Relaxed structures from a DFT study of these cases:
- an O vacancy with added S near the interface of amorphous HfO2 on amorphous InGa3Zn2O8
- an O vacancy near the interface of amorphous HfO2 on amorphous InGa3Zn2O8

They can include metastable forms and reference structures, such as a clean host or a free molecule. Learned potentials proposed many of the starting structures, and made any amorphous part.

A periodic cell (Ga30Hf40In10O159SZn20, charge +3, net moment 1 μB), relaxed in r2SCAN:
260
Lattice="11 0 0 0 11 0 0 0 25.96" pbc="T T T"
Ga 0.873 4.829 0.191
O 0.601 1.258 0.375
Ga 1.826 9.284 0.549
O 4.53 5.692 0.681
O 0.663 7.876 0.702
O 4.315 10.949 0.659
O 10.24 5.776 0.918
O 3.487 8.418 0.896
Zn 4.765 1.865 0.978
In 9.737 2.38 1.105
O 7.648 9.912 1.332
Zn 7.253 0.812 1.718
O 1.827 5.45 1.689
O 7.213 5.837 1.66
Zn 7.111 7.922 1.803
In 9.752 9.812 1.86
O 0.99 10.271 1.911
Ga 1.39 1.224 2.123
O 6.211 2.578 2.127
Zn 5.744 4.542 2.065
Ga 4.515 9.726 2.09
O 3.145 1.969 2.15
Ga 0.492 6.732 2.252
O 9.116 7.767 2.288
O 0.58 2.961 2.384
O 9.303 0.822 2.501
O 8.878 3.656 2.539
Ga 8.911 5.524 2.5
In 3.448 6.726 2.453
Zn 2.643 3.786 2.678
O 5.233 8.022 2.824
O 5.768 0.007 3.002
O 1.688 7.811 3.138
O 4.257 4.879 3.337
O 3.319 10.107 3.433
O 10.594 5.729 3.535
Zn 7.564 2.775 3.611
Zn 4.043 0.946 3.66
Ga 1.487 9.603 3.725
Ga 0.202 4.014 3.886
O 1.168 0.682 4.035
O 10.315 9.604 4.018
O 8.177 6.024 4.226
In 10.095 0.772 4.521
O 1.938 4.208 4.543
In 9.099 7.893 4.464
Ga 6.766 10.589 4.469
O 7.128 8.818 4.646
Ga 5.46 7.837 4.663
O 8.036 0.914 4.949
O 3.43 6.856 4.895
O 10.259 2.934 5.041
O 6.632 3.49 5.075
Ga 3.5 5.009 5.135
O 3.707 1.802 5.278
Ga 7.228 5.136 5.474
O 5.866 6.341 5.611
O 1.658 9.313 5.603
O 5.922 0.153 6.005
In 1.927 1.068 5.998
Zn 5.101 2.771 6.091
Ga 2.793 8.007 6.168
O 4.621 8.654 6.296
O 9.764 7.845 6.444
O 10.826 0.271 6.568
Zn 0.024 9.28 6.663
Ga 7.49 1.022 6.774
Ga 10.537 3.341 6.809
O 4.104 4.368 6.769
Ga 4.766 10.314 7.121
O 7.933 5.188 7.214
O 1.151 2.572 7.252
O 10.562 5.099 7.318
Zn 5.745 7.194 7.286
O 6.341 2.258 7.548
O 3.058 10.921 7.454
O 9.165 2.261 7.578
Ga 9.149 6.561 7.596
O 2.098 7.55 7.816
O 8.347 10.7 7.832
Zn 0.996 6.002 8.079
Ga 9.967 0.571 8.247
O 7.387 7.617 8.262
In 7.736 3.558 8.549
Ga 4.261 4.577 8.645
O 4.57 6.517 8.625
O 5.792 10.358 8.646
O 0.373 9.818 8.697
Zn 1.9 2.362 8.921
Ga 7.446 9.382 8.877
Ga 2.222 10.165 8.928
Zn 5.516 1.407 9.158
O 3.837 2.798 9.206
O 10.174 6.899 9.211
O 2.365 5.365 9.407
O 6.069 4.549 9.575
Ga 3.036 7.254 9.669
O 3.529 9.096 9.653
O 2.088 0.644 10.019
O 7.248 1.933 9.991
Ga 10.74 8.658 10.031
O 9.909 0.934 10.105
In 6.181 6.644 10.079
O 8.934 9.234 10.191
O 8.931 4.095 10.345
O 0.955 2.926 10.574
Ga 9.543 5.827 10.614
O 6.391 8.78 10.575
O 1.347 7.823 10.656
Ga 4.838 9.843 10.773
O 4.985 0.67 10.894
Ga 1.677 4.552 10.936
Ga 8.284 0.817 11.022
Zn 0.561 0.505 11.16
In 3.429 1.956 11.219
O 8.039 6.718 11.175
O 4.304 6.756 11.168
Zn 7.173 3.407 11.276
O 0.07 5.312 11.56
O 3.309 4.028 11.731
Ga 7.939 8.706 11.706
In 10.183 3.082 11.904
O 0.126 9.697 11.909
O 7.788 10.597 12.308
O 8.155 2.094 12.485
Ga 3.828 5.602 12.489
Ga 1.117 8.143 12.517
O 4.404 9.388 12.518
S 6.461 5.031 12.607
O 2.765 1.002 12.922
O 10.931 1.37 12.854
O 2.171 6.475 12.995
O 10.538 7.411 13.246
O 1.158 3.707 13.393
O 7.548 8.153 13.404
O 9.535 4.288 13.545
Zn 10.331 10.525 13.473
Zn 5.76 8.668 13.562
Hf 0.216 5.511 13.718
Zn 3.243 10.283 13.694
Hf 7.463 0.89 14.102
O 6.785 4.648 14.094
Hf 1.546 1.958 14.162
O 1.948 8.727 14.194
O 4.14 5.368 14.356
Zn 8.95 7.617 14.551
O 5.809 2.081 14.843
O 8.966 10.792 14.845
Hf 3.032 7.111 14.922
O 0.582 0.077 15.034
O 4.877 7.985 15.136
O 6.121 10.54 15.149
O 8.57 2.241 15.296
O 3.285 2.578 15.348
O 9.777 5.98 15.295
Hf 5.057 3.895 15.395
Hf 8.613 4.249 15.376
O 1.439 5.79 15.409
O 3.132 10.687 15.593
O 0.648 2.439 15.999
Hf 4.696 0.774 16.223
Hf 10.06 1.088 16.156
O 7.852 7.8 16.288
Hf 1.352 9.617 16.318
O 6.867 4.665 16.477
Hf 6.161 8.955 16.514
O 2.612 7.912 16.707
O 10.826 8.009 16.666
Hf 0.111 5.982 16.912
O 9.854 4.281 17.026
Hf 2.25 3.014 17.187
O 4.34 3.965 17.23
O 10.407 10.443 17.347
O 6.076 1.393 17.625
O 4.898 10.032 17.709
O 5.414 7.463 17.796
Hf 9.162 8.637 17.755
O 3.564 1.618 17.862
O 1.605 4.753 17.938
O 7.564 9.892 17.893
O 9.555 1.752 17.999
Hf 6.757 6.027 17.978
O 2.134 10.126 18.027
Hf 3.509 8.291 18.522
O 1.19 2.031 18.651
O 8.349 6.952 18.747
Hf 5.273 2.899 18.857
Hf 10.378 3.484 18.913
O 10.728 5.903 18.923
O 1.601 7.758 19.213
Hf 6.505 0.137 19.322
Hf 10.079 0.26 19.339
O 5.958 4.883 19.297
Hf 2.723 0.55 19.436
O 3.664 6.424 19.536
O 10.083 9.015 19.498
O 8.79 4.371 19.812
O 6.956 2.226 19.852
Hf 1.671 5.788 19.884
O 4.716 1.034 20.03
O 3.406 9.581 20.147
O 0.833 10.925 20.304
O 8.335 10.946 20.28
O 4.14 3.469 20.416
O 9.964 2.029 20.484
O 0.659 4.014 20.46
Hf 9.434 6.252 20.481
Hf 0.868 8.897 20.712
O 6.194 9.747 20.907
Hf 4.611 5.351 21.139
O 2.441 1.661 21.205
O 0.272 6.859 21.301
Hf 7.758 3.315 21.367
O 8.219 7.601 21.38
Hf 0.61 2.267 21.602
O 2.579 5.653 21.705
O 6.557 4.898 21.826
O 5.286 7.179 21.93
Hf 4.441 9.098 21.909
Hf 8.129 9.583 21.856
O 10.282 9.526 22.001
Hf 4.268 2.067 22.079
O 9.002 5.228 22.222
O 2.304 8.47 22.162
O 6.286 2.204 22.508
O 4.299 0.004 22.551
O 4.21 4.027 22.883
Hf 7.168 6.6 22.88
O 8.746 2.7 23.039
Hf 1.639 6.776 23.117
O 0.497 3.443 23.189
O 0.459 0.905 23.258
O 7.162 8.644 23.456
O 8.664 10.693 23.546
Hf 10.673 10.157 23.851
Hf 9.646 4.332 23.954
O 0.291 8.192 23.96
O 4.312 8.917 24.027
O 3.197 1.72 24.053
Hf 7.135 2.136 24.434
O 5.821 5.93 24.412
O 3.123 6.359 24.385
O 0.313 5.761 24.488
O 8.589 6.372 24.498
Hf 3.923 10.851 24.584
O 6.079 0.269 24.687
Hf 1.283 2.161 24.703
Hf 4.147 4.45 24.816
O 1.922 10.254 24.958
O 8.037 3.855 25.137
Hf 7.479 9.909 25.172
O 5.423 2.966 25.381
Hf 10.177 7.319 25.401
Hf 4.658 7.429 25.362
O 2.34 3.808 25.492
O 10.692 3.452 25.557
O 9.596 9.348 25.565
Zn 7.224 5.474 25.761
O 8.225 1.191 25.904
O 6.371 8.266 25.933

A periodic cell (Ga30Hf40In10O159SZn20, charge +1, net moment 1 μB), relaxed in r2SCAN:
260
Lattice="11 0 0 0 11 0 0 0 25.96" pbc="T T T"
O 6.312 8.361 0.016
O 0.618 1.303 0.346
Ga 0.868 4.792 0.256
Ga 1.828 9.327 0.565
O 4.28 10.983 0.669
O 4.521 5.722 0.761
O 0.552 8.027 0.826
O 3.473 8.451 0.923
Zn 4.777 1.88 1.008
O 10.295 5.805 0.967
In 9.683 2.46 1.069
O 7.7 9.942 1.346
Zn 7.286 0.844 1.742
O 1.855 5.515 1.708
O 7.188 5.868 1.727
Zn 7.091 7.969 1.802
In 9.796 9.816 1.814
O 1.056 10.372 1.922
Ga 1.4 1.323 2.082
Zn 5.716 4.579 2.095
Ga 4.514 9.786 2.109
O 3.16 2.04 2.168
O 6.227 2.635 2.17
O 0.596 3.087 2.304
Ga 0.529 6.784 2.288
O 9.048 7.766 2.339
O 9.343 0.875 2.436
In 3.487 6.779 2.478
O 8.907 3.744 2.577
Ga 8.893 5.634 2.567
Zn 2.662 3.849 2.706
O 5.256 8.095 2.863
O 5.777 0.077 2.985
O 1.727 7.883 3.163
O 4.254 4.905 3.4
O 3.36 10.196 3.493
O 10.596 5.829 3.578
Zn 4.063 1.044 3.712
Zn 7.547 2.91 3.659
Ga 1.51 9.708 3.703
Ga 0.159 4.088 3.828
O 1.176 0.841 4.01
O 10.304 9.68 3.951
O 8.174 6.08 4.335
In 10.081 0.835 4.454
In 9.067 7.988 4.486
Ga 6.761 10.704 4.478
O 1.885 4.264 4.57
Ga 5.498 7.907 4.71
O 7.119 8.943 4.698
O 3.515 6.931 4.843
O 8.013 1.061 4.889
O 10.254 3.004 5
O 3.718 2.101 5.227
O 6.682 3.598 5.2
Ga 3.448 5.08 5.156
O 1.605 9.381 5.543
Ga 7.254 5.251 5.662
O 5.923 6.503 5.78
O 5.864 0.364 5.949
In 1.873 1.495 5.925
Ga 2.784 8.118 6.014
Zn 5.064 3.035 6.196
O 4.582 8.787 6.298
O 10.833 0.397 6.466
O 9.692 8.021 6.456
Ga 7.43 1.308 6.715
Zn 0.032 9.378 6.657
Ga 10.355 3.551 6.751
O 4.019 4.618 6.855
Ga 4.676 10.501 7.013
O 10.478 5.317 7.177
O 2.983 0.168 7.273
O 0.973 2.806 7.289
O 7.912 5.31 7.413
Zn 5.632 7.351 7.438
O 8.995 2.446 7.457
O 6.277 2.432 7.644
Ga 9.065 6.771 7.641
O 2.054 7.545 7.594
O 8.258 10.884 7.708
Zn 1.016 5.936 7.933
Ga 9.905 0.796 8.016
O 7.354 7.866 8.283
O 0.441 9.798 8.602
O 5.617 10.588 8.606
Ga 4.156 4.753 8.814
Ga 7.321 9.674 8.825
Ga 2.161 10.499 8.788
In 7.673 3.603 8.879
O 4.51 6.789 8.919
Zn 5.217 1.612 9.023
Zn 1.709 2.683 8.988
O 3.716 2.945 9.123
O 10.113 7.151 9.226
Ga 2.799 7.536 9.345
O 2.275 5.593 9.365
O 5.972 4.712 9.501
O 3.403 9.329 9.514
O 10.245 1.113 9.747
O 2.043 0.913 9.891
Ga 10.793 8.802 10.017
O 7.479 1.773 10.069
O 9.158 4.203 10.237
In 6.283 6.689 10.152
O 8.837 9.777 10.29
O 6.355 9.022 10.476
Ga 9.578 5.944 10.582
O 1.38 7.867 10.619
Ga 4.754 10.044 10.641
O 4.782 0.944 10.829
O 1.266 3.332 10.771
Ga 8.781 0.719 10.892
O 8.148 6.933 11.131
Zn 0.677 0.537 11.205
Ga 1.843 5.157 11.196
In 3.215 2.333 11.317
O 3.603 4.516 11.295
Zn 6.316 1.812 11.629
O 0 5.497 11.645
Ga 7.892 8.743 11.551
O 0.057 9.621 11.819
In 10.383 3.269 11.85
O 5.301 6.794 11.974
O 10.033 1.212 12.273
O 7.446 0.439 12.432
O 4.375 9.597 12.37
Ga 4.758 5.16 12.514
Ga 1.077 8.078 12.534
O 2.056 0.919 12.621
O 2.033 6.389 12.82
S 6.474 3.665 12.856
Zn 5.586 8.321 13.19
O 4 2.752 13.343
O 7.538 8.695 13.29
O 1.002 3.587 13.431
Zn 10.321 10.529 13.412
O 9.401 4.277 13.505
O 10.533 7.456 13.502
Zn 3.069 10.368 13.481
Hf 0.125 5.46 13.833
O 2.07 8.689 14.082
Hf 2.195 2.154 14.274
O 4.267 5.362 14.281
Hf 7.329 0.655 14.407
Zn 8.95 7.984 14.441
Hf 3.082 6.96 14.696
O 4.869 7.944 14.946
O 8.938 10.569 14.87
O 0.428 10.557 14.994
O 3.19 0.402 15.117
O 5.794 1.834 15.223
O 8.66 2.082 15.226
Hf 5.051 3.716 15.251
O 1.566 5.692 15.279
O 6.123 10.344 15.344
Hf 8.619 4.133 15.47
O 6.827 4.936 15.605
O 10 5.614 15.589
O 0.848 1.914 15.823
O 3.137 3.196 15.776
Hf 10.126 0.852 16.073
O 8.008 7.827 16.079
Hf 1.178 9.277 16.326
Hf 4.703 0.442 16.433
Hf 6.149 8.577 16.426
O 2.583 7.673 16.591
O 10.813 7.84 16.752
Hf 0.536 5.905 17.02
O 0.024 3.863 17.117
O 5.257 3.89 17.261
Hf 1.865 2.924 17.365
O 10.33 10.245 17.439
O 8.389 4.173 17.524
O 4.74 9.658 17.522
O 5.416 7.065 17.597
O 6.075 1.093 17.792
Hf 6.718 5.421 17.825
Hf 9.038 8.368 17.827
O 2.187 10.058 17.804
O 3.528 1.658 17.914
O 9.522 1.656 17.863
O 2.145 4.868 18.01
O 7.391 9.544 18.013
Hf 3.577 8.019 18.421
O 1.044 1.569 18.68
O 8.153 6.726 18.654
Hf 9.944 3.515 18.812
Hf 5.278 2.7 18.921
O 10.681 5.694 18.892
O 1.626 7.545 19.093
Hf 10.223 0.322 19.233
Hf 2.718 0.35 19.391
Hf 6.599 10.96 19.411
O 6.096 4.627 19.538
O 10.051 8.348 19.594
O 3.788 6.369 19.667
O 6.996 2.026 19.916
Hf 1.728 5.603 19.923
O 3.488 9.374 20.02
O 4.691 0.87 20.07
O 0.73 3.824 20.206
O 8.777 4.422 20.169
O 0.857 10.595 20.206
O 8.503 10.725 20.171
O 9.905 1.983 20.435
Hf 9.394 6.37 20.431
O 4.125 3.367 20.468
Hf 0.834 8.642 20.645
O 6.229 9.738 21.047
O 2.358 1.516 21.148
Hf 4.685 5.261 21.198
O 0.328 6.663 21.322
O 8.061 7.613 21.345
Hf 7.595 3.267 21.373
Hf 0.571 2.294 21.501
O 2.612 5.51 21.75
Hf 4.403 8.991 21.873
Hf 8.174 9.553 21.884
O 5.292 7.129 22.019
O 10.302 9.387 22.011
Hf 4.184 1.957 22.057
O 6.563 4.854 22.054
O 2.312 8.34 22.104
O 9.054 5.545 22.402
O 6.193 2.112 22.546
O 4.199 10.904 22.538
O 4.2 3.938 22.936
O 8.671 2.773 23.003
Hf 7.226 6.612 22.957
O 0.447 3.466 23.105
Hf 1.645 6.681 23.113
O 0.436 0.905 23.223
O 7.267 8.634 23.546
O 8.716 10.714 23.535
Hf 10.721 10.125 23.813
Hf 9.629 4.366 23.921
O 3.164 1.671 24.038
O 0.369 8.154 23.994
O 4.288 8.874 24.028
Hf 7.085 2.155 24.436
O 3.128 6.324 24.418
O 0.324 5.741 24.531
O 5.817 5.927 24.504
Hf 1.255 2.17 24.646
Hf 3.919 10.812 24.57
O 6.065 0.257 24.682
O 8.55 6.424 24.69
Hf 4.14 4.451 24.819
O 1.904 10.238 24.945
O 8.051 3.845 25.168
Hf 7.514 9.941 25.18
O 5.419 2.97 25.422
Hf 10.215 7.308 25.413
Hf 4.66 7.427 25.385
O 10.68 3.466 25.524
O 2.329 3.794 25.498
O 9.627 9.368 25.544
Zn 7.226 5.44 25.839
O 8.188 1.206 25.896

A periodic cell (Ga30Hf40In10O159SZn20, charge +2), relaxed in r2SCAN:
260
Lattice="11 0 0 0 11 0 0 0 25.96" pbc="T T T"
O 6.312 8.389 0.019
O 0.607 1.302 0.338
Ga 0.865 4.807 0.266
Ga 1.83 9.334 0.566
O 4.283 10.985 0.668
O 4.521 5.729 0.761
O 0.556 8.034 0.834
O 3.471 8.456 0.928
Zn 4.783 1.882 1.009
O 10.295 5.816 0.974
In 9.678 2.463 1.062
O 7.71 9.948 1.354
Zn 7.29 0.849 1.748
O 1.852 5.523 1.719
O 7.184 5.872 1.735
Zn 7.095 7.976 1.797
In 9.803 9.821 1.819
O 1.056 10.378 1.922
Ga 1.396 1.322 2.073
Zn 5.724 4.572 2.1
Ga 4.513 9.783 2.107
O 3.157 2.034 2.157
O 6.236 2.629 2.181
O 0.597 3.088 2.293
Ga 0.528 6.794 2.299
O 9.05 7.766 2.341
O 9.346 0.882 2.438
In 3.486 6.773 2.479
O 8.917 3.751 2.572
Ga 8.894 5.641 2.565
Zn 2.648 3.84 2.69
O 5.256 8.088 2.857
O 5.778 0.068 2.976
O 1.726 7.891 3.176
O 4.248 4.875 3.387
O 3.363 10.198 3.494
O 10.597 5.832 3.586
Zn 4.072 1.045 3.694
Zn 7.572 2.906 3.662
Ga 1.513 9.718 3.705
Ga 0.141 4.081 3.815
O 1.174 0.843 4.008
O 10.309 9.675 3.957
O 8.175 6.072 4.342
In 10.08 0.825 4.455
In 9.071 7.979 4.486
Ga 6.765 10.692 4.465
O 1.869 4.222 4.573
Ga 5.514 7.889 4.693
O 7.123 8.932 4.697
O 3.505 6.888 4.822
O 8.014 1.04 4.895
O 10.219 2.997 4.978
Ga 3.438 5.041 5.134
O 3.733 2.107 5.208
O 6.718 3.576 5.219
O 1.615 9.388 5.55
Ga 7.259 5.244 5.67
O 5.917 6.485 5.771
O 5.855 0.352 5.93
In 1.882 1.522 5.899
Ga 2.764 8.082 5.971
Zn 5.09 3.023 6.165
O 4.565 8.759 6.262
O 10.833 0.389 6.467
O 9.681 8.008 6.462
Zn 0.023 9.366 6.64
Ga 7.416 1.284 6.715
Ga 10.317 3.534 6.726
O 4.027 4.593 6.834
Ga 4.661 10.468 6.964
O 0.96 2.829 7.245
O 10.455 5.295 7.169
O 3 0.201 7.276
O 7.893 5.293 7.435
Zn 5.602 7.347 7.417
O 8.977 2.425 7.459
Ga 9.072 6.741 7.638
O 2.055 7.49 7.555
O 6.254 2.396 7.661
O 8.247 10.857 7.709
Zn 1.031 5.881 7.867
Ga 9.89 0.773 8.006
O 7.327 7.838 8.287
O 0.45 9.744 8.586
O 5.591 10.535 8.566
Ga 4.142 4.74 8.762
Ga 7.302 9.652 8.809
Ga 2.148 10.477 8.753
Zn 5.06 1.567 8.91
In 7.652 3.571 8.887
O 4.498 6.765 8.907
Zn 1.597 2.646 8.966
O 3.642 2.949 9.107
O 10.098 7.123 9.229
O 2.265 5.563 9.339
Ga 2.771 7.505 9.316
O 5.935 4.671 9.522
O 3.375 9.293 9.488
O 10.296 1.067 9.724
O 2.025 0.886 9.869
Ga 10.789 8.776 10.014
O 7.583 1.718 10.053
In 6.301 6.668 10.1
O 9.117 4.184 10.274
O 8.884 9.727 10.308
O 6.377 9.038 10.474
Ga 9.565 5.924 10.579
O 1.367 7.827 10.618
Ga 4.734 9.994 10.595
O 4.735 0.892 10.733
O 1.188 3.309 10.732
Ga 8.863 0.663 10.886
Ga 1.776 5.134 11.149
O 8.131 6.902 11.133
Zn 0.71 0.498 11.23
In 3.159 2.304 11.216
O 3.488 4.474 11.37
Zn 6.351 1.605 11.48
Ga 7.9 8.713 11.559
O 10.988 5.491 11.66
O 0.096 9.619 11.841
In 10.357 3.256 11.874
O 5.324 6.813 11.939
O 10.077 1.185 12.279
O 4.381 9.582 12.345
O 7.492 0.396 12.456
Ga 4.64 5.272 12.491
Ga 1.098 8.079 12.543
O 2.128 0.967 12.611
S 5.753 3.267 12.843
O 2.058 6.412 12.842
O 4.25 2.605 13.193
Zn 5.606 8.337 13.193
O 7.564 8.636 13.304
O 1.077 3.595 13.407
Zn 10.272 10.476 13.428
O 10.553 7.448 13.5
Zn 3.108 10.372 13.474
O 9.455 4.246 13.562
Hf 0.156 5.459 13.844
O 2.08 8.71 14.119
Hf 2.129 2.126 14.322
O 4.258 5.328 14.294
Hf 7.306 0.682 14.425
Zn 8.95 7.862 14.46
Hf 3.087 6.968 14.722
O 4.89 7.926 14.943
O 8.903 10.59 14.894
O 0.417 10.596 14.981
O 3.194 0.414 15.102
O 8.636 2.099 15.241
O 5.767 1.87 15.299
O 1.585 5.685 15.3
O 6.091 10.364 15.339
Hf 5.106 3.771 15.384
Hf 8.701 4.142 15.541
O 6.885 4.893 15.568
O 10.015 5.691 15.588
O 3.137 3.188 15.713
O 0.815 1.94 15.805
Hf 10.092 0.853 16.082
O 8.016 7.815 16.108
Hf 1.205 9.313 16.3
Hf 6.165 8.592 16.428
Hf 4.676 0.444 16.471
O 2.593 7.686 16.607
O 10.836 7.888 16.755
Hf 0.552 5.96 17.035
O 0.011 3.904 17.09
O 5.244 3.981 17.335
Hf 1.865 2.967 17.355
O 10.319 10.273 17.445
O 4.756 9.659 17.541
O 8.395 4.21 17.574
O 5.44 7.08 17.605
O 2.21 10.145 17.75
O 6.064 1.108 17.805
Hf 9.059 8.405 17.838
O 3.534 1.715 17.91
O 9.527 1.694 17.866
Hf 6.761 5.465 17.909
O 2.152 4.883 18.015
O 7.403 9.57 18.001
Hf 3.598 8.018 18.44
O 1.046 1.631 18.663
O 8.167 6.766 18.694
Hf 9.98 3.547 18.841
O 10.692 5.713 18.895
Hf 5.287 2.714 18.959
O 1.64 7.56 19.086
Hf 10.22 0.355 19.238
Hf 2.716 0.39 19.389
Hf 6.604 10.972 19.417
O 6.143 4.64 19.595
O 10.073 8.37 19.598
O 3.806 6.377 19.677
O 7.001 2.037 19.927
Hf 1.743 5.625 19.941
O 3.468 9.396 20.016
O 4.686 0.891 20.069
O 0.739 3.853 20.222
O 8.809 4.444 20.198
O 0.868 10.624 20.174
O 8.51 10.741 20.166
O 9.921 2.006 20.442
O 4.14 3.393 20.489
Hf 9.418 6.4 20.459
Hf 0.858 8.675 20.648
O 6.233 9.759 21.049
O 2.36 1.547 21.146
Hf 4.692 5.284 21.246
O 0.351 6.689 21.322
Hf 7.59 3.3 21.379
O 8.076 7.64 21.357
Hf 0.576 2.318 21.524
O 2.622 5.536 21.765
Hf 4.403 9.015 21.88
Hf 8.187 9.578 21.894
O 5.301 7.156 22.026
O 10.324 9.421 22.007
Hf 4.182 1.979 22.081
O 6.573 4.878 22.096
O 2.319 8.364 22.113
O 9.074 5.586 22.421
O 6.192 2.135 22.548
O 4.198 10.925 22.539
O 8.671 2.804 23.002
O 4.201 3.961 22.956
Hf 7.241 6.642 22.977
O 0.455 3.493 23.118
Hf 1.647 6.704 23.131
O 0.448 0.928 23.224
O 8.732 10.737 23.54
O 7.282 8.661 23.555
Hf 10.735 10.146 23.823
Hf 9.63 4.386 23.936
O 3.168 1.688 24.045
O 0.364 8.17 23.995
O 4.296 8.891 24.027
Hf 7.085 2.172 24.44
O 3.13 6.344 24.427
O 0.328 5.76 24.543
O 5.822 5.951 24.514
Hf 3.922 10.825 24.576
O 6.066 0.276 24.679
Hf 1.258 2.191 24.656
O 8.55 6.434 24.709
Hf 4.141 4.471 24.847
O 1.905 10.246 24.945
O 8.06 3.85 25.186
Hf 7.522 9.969 25.19
O 5.424 2.985 25.433
Hf 10.215 7.326 25.424
Hf 4.666 7.447 25.39
O 10.684 3.478 25.529
O 2.331 3.808 25.515
O 9.636 9.386 25.549
Zn 7.222 5.443 25.847
O 8.185 1.207 25.893
